Relaxed structures: amorphous Ge11Se79Te10

A learned potential made each cell by melting and quenching, and DFT then relaxed it at 0 K.

A cell of the glass, with its volume free (Ge11Se79Te10), relaxed in r2SCAN+rVV10:
100
Lattice="14.6142 0 0 0 14.6142 0 0 0 14.6142" pbc="T T T"
Se 8.579 5.394 0.043
Ge 1.192 9.036 0.075
Se 11.922 11.374 0.077
Se 9.086 14.211 0.474
Se 2.637 10.877 0.573
Se 4.833 0.62 0.984
Se 12.331 1.248 1.155
Se 0.666 12.077 1.409
Se 1.286 14.317 1.366
Se 12.467 8.179 1.451
Te 5.026 4.636 1.744
Te 6.716 10.134 1.668
Se 10.824 2.937 1.845
Se 10.624 11.452 1.929
Se 5.673 13.297 2.047
Se 0.037 8.886 2.161
Se 7.691 7.98 2.488
Se 3.793 7.794 2.74
Se 2.64 4.313 2.826
Se 11.19 9.235 3.007
Te 6.336 2.277 3.159
Se 2.504 14.531 3.403
Se 13.644 5.75 3.708
Se 13.413 13.231 3.697
Te 5.968 6.543 3.897
Se 6.743 14.165 4.011
Se 3.016 9.53 4.105
Te 8.694 5.457 4.468
Se 4.874 10.867 4.649
Se 14.063 3.677 4.721
Se 8.345 11.706 4.786
Ge 0.781 13.841 4.884
Se 11.891 2.808 5.071
Se 2.947 4.224 5.072
Se 7.2 3.557 5.294
Se 12.267 6.856 5.266
Se 12.026 14.132 5.319
Se 9.47 9.788 5.821
Se 8.926 0.599 5.975
Te 2.569 6.703 5.974
Se 13.182 8.865 6.04
Se 1.28 11.854 6.107
Se 0.712 1.032 6.464
Te 7.43 8.456 6.47
Ge 9.215 12.932 6.634
Se 4.814 14.077 6.665
Se 11.517 12.345 6.807
Se 5.185 1.768 6.92
Se 4.435 10.871 6.949
Se 12.092 2.396 7.4
Se 0.178 4.398 8.143
Se 6.443 10.198 8.069
Ge 8.78 1.425 8.189
Se 2.281 5.646 8.246
Ge 1.48 12.923 8.207
Se 10.578 6.669 8.287
Se 13.894 8.297 8.272
Se 14.386 14.566 8.333
Se 10.209 3.351 8.412
Se 6.299 6.394 8.503
Se 1.377 9.269 8.656
Se 3.609 13.815 8.739
Se 6.544 1.893 8.837
Se 8.224 12.637 8.795
Te 10.85 9.195 9.225
Ge 8.511 6.588 9.433
Se 9.621 14.374 9.665
Se 0.948 11.257 9.854
Se 13.938 4.638 10.278
Ge 5.986 5.146 10.492
Se 8.666 8.788 10.481
Se 4.266 3.51 10.569
Se 8.33 4.687 10.838
Se 11.555 11.001 11.134
Te 4.157 10.873 11.38
Se 0.934 3.456 11.622
Se 4.485 0.219 11.746
Se 14.373 7.576 11.693
Te 2.269 7.03 11.756
Se 12.145 14.122 12.18
Se 10.939 6.984 12.537
Se 6.208 9.939 12.523
Se 5.377 6.217 12.568
Se 10.338 2.518 12.657
Se 14.441 9.666 12.841
Se 3.558 12.894 12.796
Ge 4.793 3.891 12.87
Se 14.312 0.017 12.959
Se 10.263 10.766 12.999
Se 6.925 2.848 13.244
Se 14.372 2.352 13.28
Se 7.706 13.615 13.297
Ge 6.026 0.667 13.487
Se 12.394 5.553 13.728
Ge 10.918 0.623 13.944
Se 2.156 6.896 14.297
Se 9.53 7.539 14.321
Ge 10.583 4.114 14.401
Se 3.257 3.271 14.455
Se 5.176 9.119 14.53

A cell of the glass, with its volume free (Ge11Se79Te10), relaxed in r2SCAN+rVV10:
100
Lattice="14.6554 0 0 0 14.6554 0 0 0 14.6554" pbc="T T T"
Se 2.886 13.579 0.106
Se 6.804 5.786 0.295
Se 5.242 13.515 0.26
Te 11.199 11.803 0.41
Ge 2.292 11.307 0.609
Se 2.156 6.802 0.873
Se 7.856 1.3 1.148
Se 10.108 3.969 1.065
Se 1.277 3.086 1.411
Se 10.477 6.285 1.447
Se 4.107 10.1 1.512
Se 13.658 0.305 1.81
Se 14.111 4.473 1.823
Se 0.434 11.215 2.156
Se 6.591 5.898 2.61
Se 10.963 9.187 2.641
Ge 5.781 13.284 2.566
Se 2.994 4.129 2.721
Se 6.972 11.221 2.763
Se 11.563 14.648 3.114
Se 0.576 14.045 3.167
Se 7.42 0.247 3.26
Se 7.058 3.641 3.313
Se 9.077 8.272 3.685
Ge 3.624 10.818 3.725
Te 3.677 1.929 3.813
Se 3.888 13.187 3.993
Se 1.349 10.308 4.195
Se 12.57 8.912 4.359
Te 8.816 11.967 4.397
Se 9.032 3.425 4.549
Se 1.181 1.43 4.587
Te 12.754 6.41 4.643
Se 4.928 9.511 5.202
Se 12.302 0.183 5.253
Se 1.996 7.111 5.405
Se 12.047 2.606 5.476
Se 8.777 9.708 5.549
Te 4.82 4.572 5.674
Se 10.797 5.912 6.205
Se 6.277 6.586 6.328
Se 3.001 8.97 6.475
Se 1.464 0.38 6.603
Se 7.909 2.855 6.737
Se 13.819 3.607 6.68
Se 2.576 5.262 6.721
Se 6.543 12.379 6.948
Se 11.654 11.809 7.246
Se 3.726 1.575 7.743
Te 13.289 8.918 7.828
Se 13.832 11.524 7.968
Se 4.419 12.606 7.965
Se 7.922 13.85 8.114
Se 11.671 6.21 8.346
Se 10.919 0.992 8.405
Se 9.549 2.972 8.37
Se 6.844 6.134 8.574
Se 0.549 7.482 8.583
Se 13.012 4.199 8.767
Se 5.896 1.997 8.911
Se 10.291 10.699 8.88
Se 6.417 9.533 8.985
Se 2.686 0.362 9.481
Se 5.337 7.496 9.725
Ge 4.677 10.984 9.664
Ge 9.206 12.62 9.721
Se 2.544 9.948 9.787
Se 1.246 2.264 9.939
Se 10.604 14.429 10.398
Se 3.548 4.869 10.48
Ge 5.391 3.375 10.737
Te 13.739 1.524 10.936
Se 0.652 7.679 10.93
Se 8.861 8.181 11.025
Se 0.782 12.984 11.165
Te 12.842 7.105 11.549
Se 7.172 4.678 11.612
Ge 2.388 11.322 11.716
Se 8.038 11.935 11.721
Se 4.697 11.875 11.896
Se 10.618 2.922 12.071
Se 4.728 1.74 12.364
Se 9.845 6.554 12.406
Te 8.188 2.457 12.541
Ge 9.267 10.019 12.491
Se 0.602 4.462 12.769
Ge 2.967 4.813 12.785
Se 11.565 10.59 12.861
Se 14.649 1.275 13.332
Se 3.34 7.035 13.519
Se 1.393 10.065 13.47
Te 14.456 13.368 13.508
Se 13.323 7.643 13.964
Se 4.265 3.261 14.088
Se 11.704 3.213 14.244
Se 10.867 14.205 14.322
Se 8.503 14.303 14.266
Ge 8.828 7.06 14.542
Ge 0.128 5.869 14.616
Se 8.286 9.385 14.583

A cell of the glass, with its volume free (Ge11Se79Te10), relaxed in r2SCAN+rVV10:
100
Lattice="14.665 0 0 0 14.665 0 0 0 14.665" pbc="T T T"
Ge 2.153 1.494 0.4
Se 9.339 11.318 0.357
Se 3.059 7.704 0.494
Se 1.967 11.844 0.661
Se 2.427 3.849 0.775
Se 14.629 0.705 0.907
Ge 7.513 1.56 1.118
Te 14.374 8.493 1.587
Se 5.521 10.656 1.62
Se 12.899 12.167 1.632
Se 3.904 0.533 1.658
Se 0.348 4.359 1.798
Se 7.516 14.005 1.899
Se 11.159 4.433 2.066
Ge 4.4 8.623 2.238
Se 12.467 9.99 2.371
Ge 2.828 13.217 2.408
Se 11.238 0.784 2.491
Se 6.301 7.218 2.673
Se 7.582 3.106 2.961
Ge 9.192 14.663 3.482
Se 0.269 3.015 3.658
Te 9.607 5.551 3.726
Se 0.967 8.135 3.778
Se 4.652 12.528 3.797
Se 0.956 13.845 3.77
Se 7.382 8.922 3.872
Se 2.899 9.492 3.887
Se 4.655 4.023 4.014
Se 2.87 5.544 4.215
Se 11.142 7.544 4.258
Se 12.412 0.191 4.435
Se 8.139 1.685 4.781
Se 13.047 6.309 4.854
Se 9.845 12.994 5.043
Se 0.975 12.082 5.316
Se 4.147 14.327 5.336
Se 1.178 4.439 5.419
Se 7.748 12.055 5.593
Se 11.829 2.149 5.724
Se 5.96 4.964 5.757
Se 6.684 8.437 6.044
Se 13.395 9.732 6.323
Ge 2.871 12.815 6.638
Se 8.292 6.864 6.671
Se 13.852 2.422 6.866
Se 12.99 6.213 7.177
Se 6.7 13.435 7.167
Se 4.358 11.025 7.253
Se 6.319 3.299 7.382
Se 2.684 9.339 7.424
Te 11.675 11.15 7.517
Te 3.839 2.651 7.617
Se 14.271 8.138 7.794
Se 9.875 1.304 7.883
Se 13.073 13.292 7.853
Se 10.079 3.622 8.141
Se 9.488 8.36 8.11
Se 2.766 4.872 8.341
Se 1.903 13.741 8.619
Se 7.997 13.279 9.181
Te 12.577 2.918 9.412
Se 4.035 14.143 9.589
Se 8.222 0.866 9.66
Se 9.91 6.811 9.743
Se 6.348 8.057 9.732
Se 2.573 8.95 9.716
Se 3.962 1.753 10.045
Te 12.113 14.162 10.04
Se 0.433 2.427 10.232
Se 12.908 5.543 10.243
Se 3.974 5.416 10.287
Se 7.603 6.282 10.47
Se 1.214 10.778 10.529
Te 12.263 8.875 10.887
Se 9.027 10.705 11.156
Se 4.966 11.08 11.225
Se 9.354 3.731 11.403
Ge 6.904 9.649 11.448
Se 11.313 2.451 11.838
Te 14.018 13.326 11.882
Ge 0.278 1.094 12.128
Se 2.857 4.636 12.187
Te 14.52 9.662 12.338
Se 13.783 5.382 12.393
Se 1.234 6.37 12.436
Se 2.536 0.741 12.85
Se 5.275 12.536 13.045
Se 11.303 8.258 13.16
Se 3.736 9.038 13.28
Ge 9.382 9.703 13.3
Se 7.274 8.585 13.523
Ge 9.113 3.872 13.769
Se 13.743 2.162 13.93
Te 11.463 12.452 14.169
Se 5.829 2.427 14.302
Se 9.502 1.645 14.499
Se 6.893 4.531 14.453
Ge 4.041 11.089 14.48
Se 10.698 5.431 14.655

A cell of the glass, with its volume free (Ge11Se79Te10), relaxed in r2SCAN+rVV10:
100
Lattice="14.582 0 0 0 14.582 0 0 0 14.582" pbc="T T T"
Ge 6.347 3.624 0.104
Se 10.356 10.225 0.122
Se 4.48 8.436 0.24
Se 4.669 2.047 0.494
Te 13.229 5.495 1.308
Se 10.583 8.074 1.265
Se 1.823 10.264 1.416
Se 7.116 11.576 1.413
Se 1.63 14.163 1.368
Se 12.725 14.398 1.466
Se 9.621 4.597 1.563
Se 2.274 5.438 1.72
Ge 3.071 12.279 1.788
Se 14.341 7.659 1.963
Se 7.357 4.501 2.095
Se 10.505 2.502 2.175
Se 4.497 5.337 2.542
Ge 4.913 7.701 2.464
Te 1.647 3.101 2.632
Ge 12.328 8.724 2.738
Se 12.468 11.108 2.773
Se 7.225 7.877 2.995
Se 6.226 0.881 3.219
Se 1.242 0.235 3.621
Se 13.356 0.448 3.559
Te 7.707 10.345 3.594
Se 9.134 13.178 3.628
Se 4.184 12.227 3.849
Se 3.438 8.801 3.954
Se 14.407 11.165 4.082
Se 4.277 0.026 4.273
Se 10.558 2.54 4.51
Se 7.954 0.41 4.701
Se 12.061 4.416 4.806
Se 12.322 7.82 4.936
Se 1.698 3.762 5.105
Te 4.173 3.026 5.343
Se 10.778 13.214 5.294
Se 3.844 7.244 5.749
Te 9.994 8.4 5.814
Se 13.637 11.725 6.29
Se 1.742 6.655 6.437
Se 8.83 5.46 6.589
Se 7.797 3.248 6.692
Se 13.306 3.944 6.708
Se 6.881 8.911 6.844
Se 0.164 0.792 7.002
Se 2.238 10.221 6.974
Se 0.815 13.093 7
Se 5.563 12.054 7.127
Se 9.691 12.197 7.132
Se 10.81 10.147 7.511
Se 4.333 2.011 7.679
Ge 7.273 6.764 7.824
Se 5.158 5.744 8.12
Se 1.425 8.395 8.195
Se 11.264 1.007 8.35
Ge 6.044 3.55 8.291
Se 7.829 0.323 8.378
Se 12.246 4.939 8.549
Ge 3.894 11.023 8.488
Se 13.475 0.79 9.014
Ge 6.55 13.024 9.052
Ge 6.988 9.474 9.177
Te 10.381 3.253 9.435
Te 13.046 8.45 9.371
Se 2.927 12.906 9.572
Se 0.83 3.533 9.739
Se 13.991 10.831 9.665
Se 8.1 7.525 9.941
Se 8.117 11.397 9.91
Se 4.745 9.42 10.001
Se 2.118 5.433 10.204
Se 6.754 3.648 10.508
Se 2.216 1.798 10.567
Se 4.896 13.54 10.738
Te 7.963 1.315 10.839
Se 11.299 9.058 11.286
Se 11.639 13.088 11.327
Ge 12.662 10.958 11.626
Se 11.381 2.891 11.831
Se 2.026 9.408 12.096
Se 13.164 4.411 12.173
Se 8.358 13.41 12.575
Te 1.766 5.775 12.737
Se 0.327 7.825 12.699
Se 14.333 0.696 12.856
Se 1.896 1.811 12.868
Se 5.493 5.25 13.146
Se 2.426 13.004 13.311
Se 10.566 13.286 13.421
Se 12.229 6.113 13.58
Se 8.123 2.254 13.729
Ge 1.313 10.918 13.732
Se 6.31 7.316 13.84
Se 13.535 11.082 13.863
Te 6.53 0.201 14.102
Se 8.073 10.226 14.322
Se 4.462 12.325 14.388
Se 13.038 1.678 14.527

A cell of the glass, with its volume free (Ge11Se79Te10), relaxed in r2SCAN+rVV10:
100
Lattice="14.6604 0 0 0 14.6604 0 0 0 14.6604" pbc="T T T"
Se 8.242 5.276 0.191
Se 0.629 9.752 0.205
Se 13.069 2.151 0.366
Se 7.805 11.394 0.402
Se 1.268 12.092 0.827
Se 6.298 8.303 1.162
Te 3.65 11.643 1.356
Te 2.821 6.5 1.486
Se 5.312 6.178 1.601
Te 4.53 0.29 1.7
Se 0.14 1.139 1.714
Se 5.168 2.797 1.809
Se 13.414 9.576 1.89
Ge 10.579 0.19 1.98
Se 1.179 3.198 2.083
Ge 10.455 7.306 2.077
Se 8.184 0.196 2.152
Se 8.877 5.549 2.448
Se 9.648 9.466 2.643
Se 11.554 12.855 2.84
Ge 7.416 8.834 3.222
Se 12.431 6.744 3.293
Se 11.014 2.065 3.366
Se 3.034 0.357 3.733
Se 14.502 4.022 3.84
Se 14.522 10.095 3.85
Ge 8.882 1.324 4.135
Se 6.389 10.833 4.069
Ge 5.433 2.925 4.163
Te 3.439 9.037 4.162
Se 1.024 8.112 4.424
Se 11.371 5.147 4.717
Se 4.414 5.002 4.774
Se 7.335 7.166 4.886
Se 7.663 3.162 5.027
Se 0.014 13.857 4.967
Ge 11.124 13.263 5.129
Se 4.728 0.931 5.261
Se 11.316 10.941 5.706
Se 0.6 3.053 5.84
Se 9.095 14.284 5.814
Se 12.797 0.104 5.976
Se 7.187 10.746 6.279
Ge 6.346 8.524 6.567
Se 3.975 8.67 6.638
Se 0.729 12.346 6.696
Se 12.3 5.726 6.764
Se 3.042 12.505 6.827
Se 3.879 4.546 7.01
Se 1.562 4.862 7.004
Se 10.296 3.253 7.56
Se 10.701 7.117 7.826
Se 0.429 9.266 7.846
Se 5.958 13.943 7.94
Se 11.754 10.755 7.961
Se 8.386 1.998 8.244
Se 7.097 5.347 8.16
Se 2.795 1.628 8.34
Ge 3.604 14.075 8.544
Ge 9.445 5.229 8.606
Se 6.861 7.652 8.721
Se 9.617 10.127 8.926
Se 14.193 7.449 9.005
Se 10.563 13.714 9.093
Se 12.702 0.103 9.197
Se 5.887 10.607 9.49
Se 0.234 10.839 9.636
Se 0.835 1.528 9.67
Se 6.939 12.793 9.708
Se 9.152 0.77 10.089
Se 1.312 7.231 10.536
Se 3.246 13.272 10.734
Se 9.614 4.919 10.978
Te 11.915 3.856 11.127
Te 10.621 9.979 11.208
Ge 0.971 9.418 11.409
Ge 1.591 0.165 11.481
Se 12.976 0.583 11.48
Se 5.539 1.042 11.582
Se 7.333 2.537 11.67
Te 6.468 9.901 11.947
Se 7.986 7.873 12.046
Se 6.518 5.995 12.073
Te 10.236 12.597 12.089
Se 13.291 5.683 12.242
Se 14.411 13.512 12.244
Te 3.972 2.905 12.509
Te 4.372 7.609 12.642
Se 2.744 9.996 12.784
Se 13.81 9.745 13.026
Se 2.219 1.338 13.444
Se 2.564 5.959 13.634
Se 4.697 12.211 13.645
Se 7.998 1.822 13.877
Se 6.684 13.299 14.104
Se 9.603 3.443 14.268
Se 11.653 0.389 14.512
Se 12.83 5.838 14.528
Se 11.183 7.582 14.497
Se 10.048 11.958 14.554

A cell of the glass, with its volume free (Ge11Se79Te10), relaxed in r2SCAN+rVV10:
100
Lattice="14.6741 0 0 0 14.6741 0 0 0 14.6741" pbc="T T T"
Se 14.185 13.269 0.184
Ge 6.499 2.84 0.279
Se 3.388 4.348 0.396
Se 8.874 2.918 0.5
Se 0.479 3.476 0.578
Se 2.99 11.49 0.775
Se 11.026 13.338 0.933
Te 10.89 5.607 1.077
Te 8.377 8.896 1.201
Se 12.547 7.484 1.664
Te 2.915 13.847 1.805
Se 8.081 6.59 2.246
Se 5.561 2.049 2.34
Se 14.252 10.115 2.276
Te 5.462 9.615 2.636
Se 14.375 4.292 2.669
Ge 8.827 2.079 2.769
Te 5.574 6.638 2.99
Se 8.125 14.459 3.005
Se 5.343 12.414 3.075
Se 0.882 6.214 3.223
Se 10.258 13.65 3.301
Se 11.084 2.121 3.516
Se 13.747 13.483 3.55
Se 10.817 10.422 3.588
Te 10.963 4.669 3.679
Se 7.005 3.334 3.757
Se 11.888 8.278 3.763
Se 0.534 11.575 3.771
Se 3.255 9.316 4.002
Se 8.79 10.114 4.725
Se 2.565 5.573 4.764
Ge 5.044 12.443 5.431
Se 6.095 6.96 5.465
Se 13.778 3.007 5.694
Se 13.499 14.05 5.801
Ge 4.581 8.773 5.877
Se 8.79 4.097 6.011
Se 2.771 13.004 5.952
Se 0.405 1.091 6.058
Se 0.065 8.435 6.154
Se 6.439 14.152 6.294
Se 12.899 6.952 6.449
Se 9.925 6.144 6.601
Se 5.941 10.581 6.6
Ge 1.721 6.839 6.669
Se 9.562 9.707 6.94
Se 12.18 2.774 7.424
Se 4.06 4.386 7.602
Se 3.326 8.194 7.77
Se 4.348 1.815 7.9
Se 7.899 3.146 7.98
Se 0.833 5.232 8.183
Se 0.323 11.546 8.199
Se 9.088 11.5 8.312
Se 11.07 12.863 8.399
Se 5.475 14.075 8.449
Te 2.836 12.542 8.453
Se 13.442 6.303 8.639
Ge 6.073 4.534 8.765
Se 10.025 0.209 8.869
Ge 9.274 6.15 8.887
Se 6.968 6.727 8.962
Se 14.293 0.527 9.329
Se 13.599 2.752 9.268
Se 10.427 8.03 9.719
Se 9.805 4.126 10.059
Ge 4.083 2.223 10.215
Te 14.314 10.412 10.317
Se 0.884 8.135 10.468
Se 5.683 10.509 10.497
Se 6.038 3.403 10.879
Se 2.128 3.33 11.028
Se 3.822 0.035 11.094
Se 4.92 8.33 11.062
Se 9.802 0.14 11.209
Se 2.952 5.53 11.218
Se 11.493 4.91 11.642
Se 13.571 14.556 11.595
Se 2.519 11.34 11.74
Ge 2.696 8.952 11.761
Se 8.995 11.086 11.795
Ge 10.626 7.091 11.891
Se 11.75 1.211 12.033
Se 11.213 11.663 12.234
Se 4.85 11.591 12.39
Se 12.533 8.185 12.827
Se 8.551 6.508 12.956
Se 4.197 0.37 13.403
Se 6.48 0.999 13.444
Ge 2.326 5.797 13.497
Se 7.223 8.302 13.634
Se 0.016 5.19 13.722
Se 11.762 10.12 13.94
Se 2.7 8.106 14.043
Te 7.851 11.808 14.019
Se 5.634 5.003 14.441
Se 9.14 13.966 14.449
Se 1.339 0.012 14.568
Te 0.619 10.904 14.653
